Relaxed structures from a DFT study of ZrCl4 adsorbed on Si(100)-(2×1), with one F on each dimer atom

They can include metastable forms and reference structures, such as a clean host or a free molecule. Learned potentials proposed many of the starting structures, and made any amorphous part.

A slab (Cl4F8H16Si56Zr), relaxed in r2SCAN+rVV10 with the first 32 atoms held:
85
Lattice="10.8715 0 0 0 10.8715 0 0 0 31" pbc="T T F"
H 0.805 0.805 5.004
H 6.24 0.804 5
H 1.912 1.912 5.004
H 7.35 1.914 5
H 3.523 3.523 5.004
H 8.957 3.522 5
H 4.63 4.63 5.004
H 10.068 4.632 5
H 0.804 6.24 5
H 6.241 6.241 5.004
H 7.348 7.348 5.004
H 1.914 7.35 5
H 3.522 8.957 5
H 8.959 8.959 5.004
H 4.632 10.068 5
H 10.066 10.066 5.004
Si 0 0 5.927
Si 5.436 0 5.927
Si 2.718 2.718 5.927
Si 8.154 2.718 5.927
Si 0 5.436 5.927
Si 5.436 5.436 5.927
Si 2.718 8.154 5.927
Si 8.154 8.154 5.927
Si 4.077 1.359 7.286
Si 9.513 1.359 7.286
Si 1.359 4.077 7.286
Si 6.795 4.077 7.286
Si 4.077 6.795 7.286
Si 9.513 6.795 7.286
Si 1.359 9.513 7.286
Si 6.795 9.513 7.286
Si 8.133 0.018 8.641
Si 5.456 2.699 8.642
Si 10.855 2.743 8.643
Si 8.176 5.418 8.645
Si 2.694 5.453 8.643
Si 0.018 8.132 8.646
Si 5.419 8.175 8.641
Si 2.737 10.851 8.641
Si 1.363 1.364 9.928
Si 4.072 4.073 9.928
Si 6.801 6.803 9.931
Si 9.505 9.507 9.931
Si 6.799 1.362 10.066
Si 9.528 4.091 10.073
Si 1.346 6.779 10.073
Si 4.074 9.508 10.065
Si 10.863 0.008 11.24
Si 5.428 5.445 11.24
Si 2.723 2.713 11.268
Si 8.165 8.143 11.278
Si 5.434 0.002 11.449
Si 8.166 2.731 11.446
Si 2.705 8.142 11.446
Si 10.87 5.438 11.507
Si 9.569 1.313 12.721
Si 4.031 1.405 12.735
Si 6.746 4.15 12.689
Si 4.123 6.739 12.722
Si 6.842 9.466 12.713
Si 1.286 9.561 12.689
Si 1.43 4.006 12.761
Si 9.453 6.855 12.795
Si 2.241 0.439 13.921
Si 0.538 2.159 13.922
Si 4.997 3.195 13.921
Si 3.276 4.898 13.922
Si 7.599 5.949 13.943
Si 5.915 7.673 13.918
Si 10.358 8.708 13.943
Si 8.635 10.393 13.917
F 5.522 2.806 15.38
Cl 10.837 5.469 15.387
F 5.515 8.061 15.419
F 2.631 10.785 15.379
F 8.248 10.794 15.418
F 0.134 2.519 15.466
F 2.915 5.299 15.468
F 7.814 5.546 15.476
F 10.762 8.492 15.476
Cl 2.814 2.617 16.849
Zr 1.159 4.281 17.094
Cl 10.397 3.381 18.463
Cl 2.058 5.909 18.47

A slab (Cl4F8H16Si56Zr), relaxed in r2SCAN+rVV10 with the first 32 atoms held:
85
Lattice="10.8715 0 0 0 10.8715 0 0 0 31" pbc="T T F"
H 0.805 0.805 5.004
H 6.24 0.804 5
H 1.912 1.912 5.004
H 7.35 1.914 5
H 3.523 3.523 5.004
H 8.957 3.522 5
H 4.63 4.63 5.004
H 10.068 4.632 5
H 0.804 6.24 5
H 6.241 6.241 5.004
H 7.348 7.348 5.004
H 1.914 7.35 5
H 3.522 8.957 5
H 8.959 8.959 5.004
H 4.632 10.068 5
H 10.066 10.066 5.004
Si 0 0 5.927
Si 5.436 0 5.927
Si 2.718 2.718 5.927
Si 8.154 2.718 5.927
Si 0 5.436 5.927
Si 5.436 5.436 5.927
Si 2.718 8.154 5.927
Si 8.154 8.154 5.927
Si 4.077 1.359 7.286
Si 9.513 1.359 7.286
Si 1.359 4.077 7.286
Si 6.795 4.077 7.286
Si 4.077 6.795 7.286
Si 9.513 6.795 7.286
Si 1.359 9.513 7.286
Si 6.795 9.513 7.286
Si 8.132 0.018 8.646
Si 5.453 2.694 8.643
Si 10.851 2.737 8.642
Si 8.175 5.419 8.641
Si 2.699 5.456 8.641
Si 0.018 8.133 8.641
Si 5.418 8.176 8.646
Si 2.743 10.855 8.643
Si 1.364 1.363 9.928
Si 4.073 4.072 9.928
Si 6.803 6.8 9.932
Si 9.507 9.505 9.931
Si 6.779 1.346 10.074
Si 9.508 4.074 10.065
Si 1.363 6.8 10.065
Si 4.091 9.528 10.073
Si 5.444 5.428 11.241
Si 0.008 10.864 11.24
Si 2.713 2.723 11.267
Si 8.143 8.165 11.278
Si 8.142 2.705 11.447
Si 0.003 5.434 11.448
Si 2.731 8.166 11.446
Si 5.438 10.87 11.507
Si 9.562 1.287 12.69
Si 1.405 4.032 12.734
Si 6.738 4.123 12.722
Si 4.15 6.746 12.69
Si 9.466 6.843 12.713
Si 1.314 9.569 12.721
Si 4.006 1.431 12.76
Si 6.855 9.453 12.794
Si 2.16 0.539 13.921
Si 0.44 2.242 13.921
Si 4.897 3.276 13.922
Si 3.195 4.996 13.921
Si 7.674 5.915 13.918
Si 5.95 7.599 13.944
Si 10.393 8.635 13.918
Si 8.708 10.358 13.944
F 10.789 2.633 15.38
F 2.803 5.518 15.38
F 8.063 5.515 15.418
F 10.794 8.246 15.418
Cl 5.47 10.839 15.381
F 2.521 0.138 15.467
F 5.298 2.916 15.468
F 5.548 7.815 15.477
F 8.493 10.76 15.477
Cl 2.621 2.812 16.863
Zr 4.281 1.151 17.096
Cl 5.919 2.046 18.464
Cl 3.387 10.385 18.463

A slab (Cl4F8H16Si56Zr), relaxed in r2SCAN+rVV10 with the first 32 atoms held:
85
Lattice="10.8715 0 0 0 10.8715 0 0 0 31" pbc="T T F"
H 0.805 0.805 5.004
H 6.24 0.804 5
H 1.912 1.912 5.004
H 7.35 1.914 5
H 3.523 3.523 5.004
H 8.957 3.522 5
H 4.63 4.63 5.004
H 10.068 4.632 5
H 0.804 6.24 5
H 6.241 6.241 5.004
H 7.348 7.348 5.004
H 1.914 7.35 5
H 3.522 8.957 5
H 8.959 8.959 5.004
H 4.632 10.068 5
H 10.066 10.066 5.004
Si 0 0 5.927
Si 5.436 0 5.927
Si 2.718 2.718 5.927
Si 8.154 2.718 5.927
Si 0 5.436 5.927
Si 5.436 5.436 5.927
Si 2.718 8.154 5.927
Si 8.154 8.154 5.927
Si 4.077 1.359 7.286
Si 9.513 1.359 7.286
Si 1.359 4.077 7.286
Si 6.795 4.077 7.286
Si 4.077 6.795 7.286
Si 9.513 6.795 7.286
Si 1.359 9.513 7.286
Si 6.795 9.513 7.286
Si 8.134 0.018 8.642
Si 5.456 2.693 8.642
Si 10.852 2.738 8.641
Si 8.176 5.418 8.644
Si 2.697 5.456 8.639
Si 0.019 8.132 8.645
Si 5.416 8.177 8.642
Si 2.738 10.854 8.645
Si 1.357 1.361 9.931
Si 4.071 4.072 9.92
Si 6.801 6.806 9.927
Si 9.507 9.508 9.932
Si 6.792 1.35 10.071
Si 9.518 4.078 10.07
Si 1.361 6.791 10.071
Si 4.081 9.519 10.072
Si 5.434 5.438 11.227
Si 2.712 2.725 11.26
Si 8.144 8.166 11.275
Si 10.867 10.87 11.251
Si 8.161 2.707 11.45
Si 0.007 5.432 11.471
Si 2.724 8.153 11.455
Si 5.438 10.868 11.48
Si 9.568 1.294 12.727
Si 4.017 1.424 12.727
Si 6.748 4.141 12.686
Si 4.146 6.733 12.705
Si 9.463 6.855 12.726
Si 1.297 9.561 12.716
Si 1.419 4.018 12.752
Si 6.842 9.458 12.77
Si 2.204 0.499 13.905
Si 4.943 3.25 13.884
Si 3.223 4.961 13.945
Si 7.657 5.93 13.911
Si 5.941 7.622 13.94
Si 10.368 8.659 13.939
Si 0.486 2.213 13.953
Si 8.655 10.373 13.955
F 5.308 0.187 15.191
F 2.656 0.008 15.396
F 0.019 2.597 15.432
F 5.472 2.82 15.372
F 2.833 5.443 15.416
F 8.03 5.517 15.411
F 10.775 8.27 15.437
F 8.309 10.77 15.466
Cl 5.453 7.938 15.911
Zr 4.622 0.944 16.833
Cl 2.921 2.608 16.853
Cl 6.443 1.679 18.076
Cl 3.846 10.098 18.2

A slab (Cl4F8H16Si56Zr), relaxed in r2SCAN+rVV10 with the first 32 atoms held:
85
Lattice="10.8715 0 0 0 10.8715 0 0 0 31" pbc="T T F"
H 0.805 0.805 5.004
H 6.24 0.804 5
H 1.912 1.912 5.004
H 7.35 1.914 5
H 3.523 3.523 5.004
H 8.957 3.522 5
H 4.63 4.63 5.004
H 10.068 4.632 5
H 0.804 6.24 5
H 6.241 6.241 5.004
H 7.348 7.348 5.004
H 1.914 7.35 5
H 3.522 8.957 5
H 8.959 8.959 5.004
H 4.632 10.068 5
H 10.066 10.066 5.004
Si 0 0 5.927
Si 5.436 0 5.927
Si 2.718 2.718 5.927
Si 8.154 2.718 5.927
Si 0 5.436 5.927
Si 5.436 5.436 5.927
Si 2.718 8.154 5.927
Si 8.154 8.154 5.927
Si 4.077 1.359 7.286
Si 9.513 1.359 7.286
Si 1.359 4.077 7.286
Si 6.795 4.077 7.286
Si 4.077 6.795 7.286
Si 9.513 6.795 7.286
Si 1.359 9.513 7.286
Si 6.795 9.513 7.286
Si 8.134 0.021 8.643
Si 5.455 2.7 8.642
Si 10.853 2.738 8.644
Si 8.176 5.412 8.642
Si 2.697 5.456 8.642
Si 0.02 8.134 8.642
Si 5.417 8.173 8.643
Si 2.736 10.854 8.644
Si 1.357 1.361 9.936
Si 4.074 4.076 9.93
Si 6.794 6.787 9.925
Si 9.514 9.514 9.929
Si 6.799 1.365 10.068
Si 9.514 4.075 10.073
Si 1.358 6.795 10.068
Si 4.076 9.514 10.067
Si 8.156 8.145 11.246
Si 10.861 0.008 11.262
Si 2.718 2.721 11.265
Si 5.435 5.431 11.255
Si 5.436 0.006 11.452
Si 8.157 2.719 11.469
Si 0.002 5.436 11.465
Si 2.715 8.155 11.458
Si 9.557 1.303 12.747
Si 4.031 1.419 12.731
Si 1.422 4.032 12.741
Si 6.739 4.13 12.729
Si 4.129 6.738 12.72
Si 9.466 6.859 12.731
Si 6.854 9.457 12.7
Si 1.301 9.574 12.721
Si 2.226 0.498 13.928
Si 0.515 2.204 13.906
Si 4.945 3.22 13.944
Si 3.237 4.935 13.946
Si 7.63 5.963 13.884
Si 5.926 7.672 13.916
Si 10.365 8.676 13.933
Si 8.637 10.361 13.935
F 8.439 3.013 15.082
F 2.603 0.115 15.436
F 0.157 2.586 15.448
F 5.332 2.826 15.446
F 8.001 5.606 15.43
F 5.55 8.05 15.424
F 10.757 8.331 15.443
F 2.881 5.333 15.452
Cl 8.085 10.73 15.879
Zr 9.059 3.689 16.794
Cl 10.71 5.361 16.763
Cl 7.213 4.351 18.054
Cl 9.828 1.982 18.184
